Relaxed structures: P21/c LaTaO4(001) on P42/mnm MgF2(100)

1 cell of LaTaO4(001) on 3 of MgF2(100), with [010] along [01-1]; the film is strained by +2.5% and −4.1% in the plane and +1.3% along its normal. The learned potential PET-MAD placed the film on the substrate, for up to three pairs of terminations. DFT then relaxed up to 6 Å on each side of the interface, with the rest of the substrate held and the rest of the film rigid, and the same atoms of each slab alone.

The interface (48 F, 10 La, 24 Mg, 40 O and 10 Ta atoms), relaxed in r2SCAN+rVV10:
132
Lattice="3.0267 4.5863 0 -6.0533 4.5863 0 0 0 50.4" pbc="T T F"
F -0.001 1.638 6.573
F -3.028 6.224 6.573
F -0.001 6.224 6.573
Mg -1.514 2.237 7.555
Mg -4.541 6.823 7.555
Mg -1.514 6.823 7.555
F -3.027 3.308 8.402
F 0 3.308 8.402
F -3.027 7.894 8.402
F -4.541 5.539 9.015
F -1.514 5.539 9.015
F 1.513 5.539 9.015
Mg -0.001 0.003 9.893
Mg -3.027 4.589 9.893
Mg -0.001 4.589 9.893
F -4.54 3.659 10.781
F -1.514 3.66 10.781
F 1.513 3.66 10.781
F 0 1.375 11.302
F -3.027 5.961 11.302
F 0 5.961 11.302
Mg -1.513 2.293 12.202
Mg 1.513 2.293 12.202
Mg -1.513 6.88 12.202
F -3.027 3.198 13.107
F 0 3.198 13.107
F -3.027 7.784 13.107
F -4.54 5.491 13.591
F -1.513 5.491 13.591
F 1.513 5.491 13.591
Mg 0 0 14.496
Mg -3.027 4.586 14.496
Mg 0 4.586 14.496
F -4.54 3.682 15.4
F -1.513 3.682 15.4
F 1.513 3.682 15.4
F 0 1.388 15.884
F -3.027 5.975 15.884
F 0 5.975 15.884
Mg -1.513 2.293 16.789
Mg 1.513 2.293 16.789
Mg -1.513 6.88 16.789
F -3.027 3.198 17.694
F 0 3.198 17.694
F -3.027 7.784 17.694
F -4.54 5.491 18.177
F -1.513 5.491 18.177
F 1.513 5.491 18.177
Mg 0 0 19.082
Mg -3.027 4.586 19.082
Mg 0 4.586 19.082
F -1.523 3.639 19.942
F -4.561 3.667 19.961
F 1.539 3.66 19.988
F -0.005 1.358 20.523
F -3.041 5.968 20.519
F -0.011 5.914 20.552
Mg -1.501 2.29 21.409
Mg 1.492 2.311 21.437
Mg -1.543 6.92 21.363
F -3.053 3.307 22.114
F -0.012 3.381 22.136
F -3.018 7.747 22.489
F -4.531 5.63 22.9
F -1.57 5.696 22.907
F -1.52 1.173 23.061
Mg -3.095 4.585 23.532
Mg 0.001 4.681 23.612
F -1.554 3.649 24.268
F 1.105 3.279 24.496
Mg -3.053 7.504 24.471
F -4.09 3.285 24.627
O 0.072 5.529 25.429
O -3.465 5.763 25.443
La -0.714 1.861 25.556
O -2.815 8.863 26.058
Ta -3.882 4.274 26.548
O -2.031 3.929 26.913
Ta -0.423 5.201 27.2
O 0.249 3.247 27.339
O -1.274 7.018 27.255
O 1.367 5.636 27.701
La -3.665 7.662 28.001
O -4.115 5.145 28.24
O -0.932 5.197 29.204
La -1.335 2.723 29.376
O 2.833 4.403 29.832
O 0.911 2.286 30.021
O -3.7 3.23 30.335
Ta -4.509 5.01 30.273
O -2.94 6.016 30.974
Ta -1.009 5.902 31.123
O 0.959 5.97 31.286
O -0.847 4.027 31.518
La 1.726 3.718 31.808
O -5.108 4.777 32.177
O -1.099 6.404 33.001
La -1.882 2.874 33.365
O 0.684 2.57 33.657
O 1.909 5.209 33.882
Ta -5.198 5.279 34.046
O -3.271 5.169 34.204
O -2.509 8.005 34.816
Ta -1.731 6.21 34.98
O -1.1 4.307 35.172
O 0.05 6.729 35.387
La 1.131 3.9 35.74
O 0.857 1.384 36.052
O -2.239 6.146 36.869
La -2.518 3.632 37.176
O 1.599 5.382 37.533
O -0.287 3.222 37.741
Ta 0.352 1.32 37.933
O -4.925 4.111 38.105
O -4.141 6.983 38.691
Ta -2.225 6.804 38.754
O -0.274 6.896 39.011
O -2.093 4.972 39.277
La 0.565 4.644 39.552
O -0.284 1.121 39.873
O -2.293 7.425 40.687
La -3.043 3.752 41.183
O -0.541 3.484 41.374
O 0.686 6.035 41.629
O -4.495 6.01 41.879
Ta -0.351 1.611 41.95
Ta -2.845 7.103 42.437
O 2.24 4.193 42.715
O -2.276 5.257 42.851
O -1.245 7.599 43.189
La -0.131 4.734 43.374
O -0.476 2.359 43.661

The strained slab of P21/c LaTaO4(001) alone (10 La, 40 O and 10 Ta atoms), relaxed in r2SCAN+rVV10:
60
Lattice="3.0267 4.5863 0 -6.0533 4.5863 0 0 0 32" pbc="T T F"
O 0.074 5.742 6.851
La -0.82 2.07 7.204
O -4.353 6.438 7.437
O -2.963 9.089 7.578
O -2.273 4.423 7.717
Ta -4.13 4.693 8.1
Ta -0.639 5.522 8.555
O -1.408 7.32 8.689
O -0.16 3.569 8.892
O 1.161 5.914 9.171
La 2.11 3.286 9.395
O -4.04 5.31 9.864
O -1.145 5.438 10.66
La -1.544 2.984 10.922
O 2.688 4.561 11.282
O 0.706 2.469 11.493
Ta -4.69 5.201 11.796
O -3.863 3.427 11.906
O -3.122 6.212 12.467
Ta -1.192 6.098 12.616
O 0.777 6.166 12.779
O -1.029 4.223 13.011
La 1.543 3.914 13.301
O -5.291 4.973 13.67
O -1.281 6.6 14.494
La -2.064 3.07 14.858
O 0.502 2.766 15.15
O 1.727 5.405 15.375
Ta -5.38 5.476 15.539
O -3.453 5.365 15.697
O -2.692 8.2 16.308
Ta -1.913 6.406 16.473
O -1.283 4.503 16.665
O -0.133 6.925 16.88
La 0.949 4.096 17.233
O 0.675 1.58 17.545
O -2.421 6.342 18.361
La -2.7 3.828 18.668
O 1.416 5.578 19.026
O -0.469 3.418 19.234
Ta 0.169 1.516 19.426
O -5.107 4.306 19.598
Ta -2.407 7 20.247
O -4.323 7.179 20.184
O -0.457 7.092 20.503
O -2.275 5.168 20.77
La 0.383 4.84 21.045
O -0.466 1.317 21.366
O -2.476 7.621 22.18
La -3.225 3.948 22.675
O -0.723 3.68 22.866
O 0.504 6.231 23.122
Ta -0.533 1.807 23.443
O -4.677 6.206 23.372
Ta -3.027 7.299 23.93
O 2.058 4.389 24.207
O -2.458 5.453 24.343
O -1.427 7.795 24.682
La -0.314 4.93 24.867
O -0.658 2.555 25.153
